Relaxed structures from a DFT study of the reaction Cl* + H* → HCl(g) (recombinative desorption) at the two atoms of one dimer (Ge-Cl and Ge-H) on otherwise H-covered Ge(001)-2×1, strained by −1.5% in its plane

They can include metastable forms and reference structures, such as a clean host or a free molecule. Learned potentials proposed many of the starting structures, and made any amorphous part.

A slab (ClGe112H47), relaxed in r2SCAN+rVV10 with the first 64 atoms held:
160
Lattice="15.761 0 0 0 15.761 0 0 0 25" pbc="T T F"
H 1.97 0.81 6
H 5.91 0.81 6
H 9.851 0.81 6
H 13.791 0.81 6
H 1.97 3.13 6
H 5.91 3.13 6
H 9.851 3.13 6
H 13.791 3.13 6
H 1.97 4.751 6
H 5.91 4.751 6
H 9.851 4.751 6
H 13.791 4.751 6
H 1.97 7.07 6
H 5.91 7.07 6
H 9.851 7.07 6
H 13.791 7.07 6
H 1.97 8.691 6
H 5.91 8.691 6
H 9.851 8.691 6
H 13.791 8.691 6
H 1.97 11.01 6
H 5.91 11.01 6
H 9.851 11.01 6
H 13.791 11.01 6
H 1.97 12.631 6
H 5.91 12.631 6
H 9.851 12.631 6
H 13.791 12.631 6
H 1.97 14.951 6
H 5.91 14.951 6
H 9.851 14.951 6
H 13.791 14.951 6
Ge 1.97 1.97 7.013
Ge 5.91 1.97 7.013
Ge 9.851 1.97 7.013
Ge 13.791 1.97 7.013
Ge 1.97 5.91 7.013
Ge 5.91 5.91 7.013
Ge 9.851 5.91 7.013
Ge 13.791 5.91 7.013
Ge 1.97 9.851 7.013
Ge 5.91 9.851 7.013
Ge 9.851 9.851 7.013
Ge 13.791 9.851 7.013
Ge 1.97 13.791 7.013
Ge 5.91 13.791 7.013
Ge 9.851 13.791 7.013
Ge 13.791 13.791 7.013
Ge 0 1.97 8.442
Ge 3.94 1.97 8.442
Ge 7.88 1.97 8.442
Ge 11.821 1.97 8.442
Ge 0 5.91 8.442
Ge 3.94 5.91 8.442
Ge 7.88 5.91 8.442
Ge 11.821 5.91 8.442
Ge 0 9.851 8.442
Ge 3.94 9.851 8.442
Ge 7.88 9.851 8.442
Ge 11.821 9.851 8.442
Ge 0 13.791 8.442
Ge 3.94 13.791 8.442
Ge 7.88 13.791 8.442
Ge 11.821 13.791 8.442
Ge 3.971 0 9.866
Ge 7.85 0 9.866
Ge 11.851 0 9.866
Ge 15.731 0 9.866
Ge 3.968 3.939 9.864
Ge 7.85 3.941 9.866
Ge 11.852 3.94 9.865
Ge 15.731 3.94 9.865
Ge 3.969 7.88 9.865
Ge 7.85 7.881 9.865
Ge 11.852 7.88 9.866
Ge 15.731 7.881 9.866
Ge 3.968 11.821 9.864
Ge 7.85 11.821 9.866
Ge 11.852 11.82 9.865
Ge 15.731 11.821 9.865
Ge 1.97 0 11.214
Ge 9.851 0 11.215
Ge 1.97 3.94 11.214
Ge 9.851 3.939 11.213
Ge 1.97 7.88 11.215
Ge 9.851 7.881 11.213
Ge 1.97 11.821 11.214
Ge 9.851 11.822 11.214
Ge 5.911 0 11.374
Ge 13.791 0 11.373
Ge 5.907 3.936 11.369
Ge 13.792 3.939 11.372
Ge 5.91 7.88 11.371
Ge 13.792 7.88 11.375
Ge 5.907 11.825 11.369
Ge 13.792 11.822 11.372
Ge 1.97 1.97 12.596
Ge 9.851 1.97 12.598
Ge 1.971 5.91 12.597
Ge 9.854 5.911 12.597
Ge 9.854 9.85 12.598
Ge 1.971 9.851 12.597
Ge 1.97 13.791 12.596
Ge 9.851 13.79 12.598
Ge 5.91 1.97 12.847
Ge 13.792 1.97 12.847
Ge 5.899 5.907 12.839
Ge 13.795 5.908 12.846
Ge 5.899 9.854 12.839
Ge 13.796 9.853 12.846
Ge 5.91 13.791 12.848
Ge 13.792 13.791 12.847
Ge 7.975 5.882 14.149
Ge 7.975 9.879 14.149
Ge 0.107 1.97 14.16
Ge 3.833 1.97 14.16
Ge 7.987 1.971 14.161
Ge 11.715 1.97 14.161
Ge 0.109 5.911 14.161
Ge 3.831 5.911 14.164
Ge 11.721 5.905 14.162
Ge 3.832 9.85 14.164
Ge 0.109 9.851 14.161
Ge 11.721 9.857 14.162
Ge 0.107 13.791 14.16
Ge 3.833 13.79 14.161
Ge 7.987 13.791 14.161
Ge 11.715 13.791 14.161
Ge 0.727 0 15.443
Ge 3.215 0 15.444
Ge 8.606 0 15.444
Ge 11.094 0 15.444
Ge 0.727 3.94 15.444
Ge 3.215 3.939 15.446
Ge 11.096 3.938 15.449
Ge 0.73 7.88 15.444
Ge 8.627 7.88 15.375
Ge 11.122 7.881 15.444
Ge 0.727 11.821 15.444
Ge 3.215 11.821 15.446
Ge 11.095 11.823 15.449
Ge 8.608 3.934 15.455
Ge 3.219 7.88 15.45
Ge 8.608 11.827 15.455
H 0.168 0 16.876
H 3.773 0.001 16.876
H 8.049 0 16.876
H 11.653 0 16.876
H 0.167 3.939 16.876
H 3.773 3.94 16.877
H 8.043 3.941 16.882
H 11.655 3.94 16.88
H 0.167 7.88 16.875
H 3.776 7.881 16.881
H 11.625 7.881 16.894
H 0.168 11.82 16.876
H 3.774 11.822 16.877
H 8.042 11.82 16.881
H 11.655 11.822 16.88
Cl 7.818 7.88 17.413

A slab (Ge112H46), relaxed in r2SCAN+rVV10 with the first 64 atoms held:
158
Lattice="15.761 0 0 0 15.761 0 0 0 25" pbc="T T F"
H 1.97 0.81 6
H 5.91 0.81 6
H 9.851 0.81 6
H 13.791 0.81 6
H 1.97 3.13 6
H 5.91 3.13 6
H 9.851 3.13 6
H 13.791 3.13 6
H 1.97 4.751 6
H 5.91 4.751 6
H 9.851 4.751 6
H 13.791 4.751 6
H 1.97 7.07 6
H 5.91 7.07 6
H 9.851 7.07 6
H 13.791 7.07 6
H 1.97 8.691 6
H 5.91 8.691 6
H 9.851 8.691 6
H 13.791 8.691 6
H 1.97 11.01 6
H 5.91 11.01 6
H 9.851 11.01 6
H 13.791 11.01 6
H 1.97 12.631 6
H 5.91 12.631 6
H 9.851 12.631 6
H 13.791 12.631 6
H 1.97 14.951 6
H 5.91 14.951 6
H 9.851 14.951 6
H 13.791 14.951 6
Ge 1.97 1.97 7.013
Ge 5.91 1.97 7.013
Ge 9.851 1.97 7.013
Ge 13.791 1.97 7.013
Ge 1.97 5.91 7.013
Ge 5.91 5.91 7.013
Ge 9.851 5.91 7.013
Ge 13.791 5.91 7.013
Ge 1.97 9.851 7.013
Ge 5.91 9.851 7.013
Ge 9.851 9.851 7.013
Ge 13.791 9.851 7.013
Ge 1.97 13.791 7.013
Ge 5.91 13.791 7.013
Ge 9.851 13.791 7.013
Ge 13.791 13.791 7.013
Ge 0 1.97 8.442
Ge 3.94 1.97 8.442
Ge 7.88 1.97 8.442
Ge 11.821 1.97 8.442
Ge 0 5.91 8.442
Ge 3.94 5.91 8.442
Ge 7.88 5.91 8.442
Ge 11.821 5.91 8.442
Ge 0 9.851 8.442
Ge 3.94 9.851 8.442
Ge 7.88 9.851 8.442
Ge 11.821 9.851 8.442
Ge 0 13.791 8.442
Ge 3.94 13.791 8.442
Ge 7.88 13.791 8.442
Ge 11.821 13.791 8.442
Ge 3.973 0 9.866
Ge 7.853 0 9.866
Ge 11.855 0 9.865
Ge 15.734 0 9.864
Ge 3.966 3.94 9.864
Ge 7.848 3.941 9.865
Ge 11.851 3.942 9.868
Ge 15.725 3.942 9.868
Ge 3.968 7.88 9.864
Ge 7.854 7.881 9.863
Ge 11.861 7.88 9.867
Ge 15.728 7.881 9.865
Ge 3.966 11.821 9.864
Ge 7.848 11.82 9.865
Ge 11.851 11.818 9.868
Ge 15.725 11.82 9.868
Ge 1.972 0 11.213
Ge 9.854 0 11.211
Ge 1.967 3.94 11.212
Ge 9.846 3.936 11.215
Ge 1.969 7.88 11.213
Ge 9.855 7.881 11.209
Ge 1.967 11.821 11.212
Ge 9.846 11.824 11.216
Ge 5.914 0 11.374
Ge 13.796 0 11.37
Ge 5.908 3.934 11.369
Ge 13.787 3.948 11.382
Ge 5.913 7.88 11.363
Ge 13.798 7.88 11.383
Ge 5.908 11.827 11.369
Ge 13.788 11.813 11.382
Ge 1.971 1.97 12.595
Ge 9.857 1.967 12.597
Ge 1.969 5.91 12.594
Ge 9.893 5.917 12.601
Ge 9.893 9.844 12.603
Ge 1.97 9.851 12.594
Ge 1.971 13.791 12.595
Ge 9.857 13.794 12.597
Ge 5.913 1.97 12.85
Ge 13.794 1.969 12.842
Ge 5.9 5.912 12.833
Ge 5.9 9.849 12.832
Ge 5.913 13.791 12.85
Ge 13.794 13.792 12.842
Ge 13.775 5.915 12.865
Ge 13.776 9.846 12.865
Ge 0.108 1.971 14.159
Ge 3.834 1.969 14.159
Ge 7.994 1.969 14.16
Ge 11.723 1.975 14.158
Ge 0.106 5.912 14.156
Ge 3.832 5.909 14.159
Ge 7.969 5.874 14.161
Ge 11.718 6.01 14.219
Ge 0.106 9.849 14.156
Ge 11.719 9.751 14.22
Ge 3.832 9.852 14.159
Ge 7.969 9.887 14.162
Ge 0.108 13.79 14.159
Ge 3.835 13.791 14.159
Ge 7.994 13.792 14.159
Ge 11.723 13.785 14.158
Ge 8.974 7.881 15.072
Ge 0.727 0 15.441
Ge 3.215 0 15.442
Ge 8.617 0 15.445
Ge 11.106 0 15.44
Ge 0.727 3.943 15.44
Ge 3.215 3.939 15.442
Ge 8.655 3.926 15.446
Ge 11.141 3.969 15.425
Ge 0.73 7.881 15.441
Ge 3.217 7.881 15.441
Ge 0.727 11.818 15.44
Ge 3.215 11.822 15.442
Ge 8.655 11.835 15.446
Ge 11.141 11.792 15.425
Ge 11.351 7.881 15.853
H 0.171 -0.001 16.874
H 3.773 0.001 16.875
H 8.059 -0.001 16.878
H 11.659 0.001 16.874
H 0.173 3.94 16.874
H 3.775 3.942 16.874
H 8.069 3.949 16.867
H 11.659 3.93 16.872
H 0.178 7.88 16.876
H 3.78 7.881 16.872
H 0.173 11.82 16.874
H 3.775 11.82 16.874
H 8.07 11.812 16.867
H 11.66 11.833 16.872

A slab (Ge112H46), relaxed in r2SCAN+rVV10 with the first 64 atoms held:
158
Lattice="15.761 0 0 0 15.761 0 0 0 25" pbc="T T F"
H 1.97 0.81 6
H 5.91 0.81 6
H 9.851 0.81 6
H 13.791 0.81 6
H 1.97 3.13 6
H 5.91 3.13 6
H 9.851 3.13 6
H 13.791 3.13 6
H 1.97 4.751 6
H 5.91 4.751 6
H 9.851 4.751 6
H 13.791 4.751 6
H 1.97 7.07 6
H 5.91 7.07 6
H 9.851 7.07 6
H 13.791 7.07 6
H 1.97 8.691 6
H 5.91 8.691 6
H 9.851 8.691 6
H 13.791 8.691 6
H 1.97 11.01 6
H 5.91 11.01 6
H 9.851 11.01 6
H 13.791 11.01 6
H 1.97 12.631 6
H 5.91 12.631 6
H 9.851 12.631 6
H 13.791 12.631 6
H 1.97 14.951 6
H 5.91 14.951 6
H 9.851 14.951 6
H 13.791 14.951 6
Ge 1.97 1.97 7.013
Ge 5.91 1.97 7.013
Ge 9.851 1.97 7.013
Ge 13.791 1.97 7.013
Ge 1.97 5.91 7.013
Ge 5.91 5.91 7.013
Ge 9.851 5.91 7.013
Ge 13.791 5.91 7.013
Ge 1.97 9.851 7.013
Ge 5.91 9.851 7.013
Ge 9.851 9.851 7.013
Ge 13.791 9.851 7.013
Ge 1.97 13.791 7.013
Ge 5.91 13.791 7.013
Ge 9.851 13.791 7.013
Ge 13.791 13.791 7.013
Ge 0 1.97 8.442
Ge 3.94 1.97 8.442
Ge 7.88 1.97 8.442
Ge 11.821 1.97 8.442
Ge 0 5.91 8.442
Ge 3.94 5.91 8.442
Ge 7.88 5.91 8.442
Ge 11.821 5.91 8.442
Ge 0 9.851 8.442
Ge 3.94 9.851 8.442
Ge 7.88 9.851 8.442
Ge 11.821 9.851 8.442
Ge 0 13.791 8.442
Ge 3.94 13.791 8.442
Ge 7.88 13.791 8.442
Ge 11.821 13.791 8.442
Ge 3.967 0 9.864
Ge 7.846 0 9.865
Ge 11.848 0 9.866
Ge 15.728 0 9.866
Ge 3.976 3.941 9.868
Ge 7.85 3.943 9.868
Ge 11.853 3.941 9.865
Ge 15.735 3.94 9.864
Ge 3.973 7.88 9.865
Ge 7.84 7.881 9.867
Ge 11.847 7.88 9.863
Ge 15.733 7.881 9.864
Ge 3.976 11.819 9.868
Ge 7.85 11.819 9.868
Ge 11.853 11.82 9.865
Ge 15.735 11.821 9.864
Ge 1.968 0 11.213
Ge 9.847 0 11.211
Ge 1.973 3.94 11.212
Ge 9.856 3.936 11.216
Ge 1.971 7.88 11.213
Ge 9.846 7.881 11.209
Ge 1.973 11.821 11.212
Ge 9.855 11.825 11.215
Ge 5.905 0 11.37
Ge 13.787 0 11.374
Ge 5.913 3.948 11.382
Ge 13.793 3.934 11.369
Ge 5.903 7.881 11.383
Ge 13.788 7.881 11.363
Ge 5.914 11.813 11.382
Ge 13.793 11.827 11.369
Ge 1.969 1.97 12.595
Ge 9.844 1.967 12.597
Ge 1.97 5.91 12.594
Ge 9.808 5.917 12.602
Ge 9.808 9.844 12.601
Ge 1.971 9.851 12.594
Ge 1.969 13.791 12.595
Ge 9.844 13.794 12.597
Ge 5.907 1.969 12.842
Ge 13.788 1.97 12.85
Ge 13.801 5.912 12.832
Ge 13.801 9.849 12.833
Ge 5.907 13.792 12.842
Ge 13.788 13.791 12.85
Ge 5.925 5.915 12.865
Ge 5.926 9.846 12.865
Ge 0.106 1.969 14.159
Ge 3.832 1.971 14.158
Ge 7.978 1.975 14.158
Ge 11.707 1.968 14.16
Ge 0.108 5.909 14.159
Ge 3.834 5.912 14.156
Ge 11.732 5.874 14.162
Ge 7.982 6.01 14.22
Ge 3.835 9.848 14.156
Ge 7.984 9.75 14.219
Ge 0.108 9.852 14.159
Ge 11.731 9.886 14.161
Ge 0.106 13.791 14.159
Ge 3.832 13.79 14.159
Ge 7.978 13.785 14.158
Ge 11.707 13.792 14.159
Ge 10.726 7.88 15.071
Ge 0.726 0 15.443
Ge 3.213 0 15.441
Ge 8.595 0 15.44
Ge 11.084 0 15.445
Ge 0.726 3.938 15.442
Ge 3.213 3.943 15.44
Ge 11.047 3.925 15.446
Ge 8.56 3.969 15.425
Ge 0.723 7.88 15.442
Ge 3.211 7.88 15.441
Ge 0.726 11.822 15.442
Ge 3.213 11.818 15.44
Ge 8.56 11.792 15.425
Ge 11.047 11.835 15.446
Ge 8.349 7.881 15.853
H 0.167 -0.001 16.875
H 3.769 0.001 16.874
H 8.042 -0.001 16.874
H 11.643 0 16.878
H 0.165 3.941 16.874
H 3.767 3.941 16.874
H 8.041 3.929 16.872
H 11.632 3.949 16.867
H 0.16 7.88 16.872
H 3.762 7.881 16.876
H 0.165 11.819 16.874
H 3.767 11.821 16.874
H 8.042 11.831 16.872
H 11.632 11.812 16.867
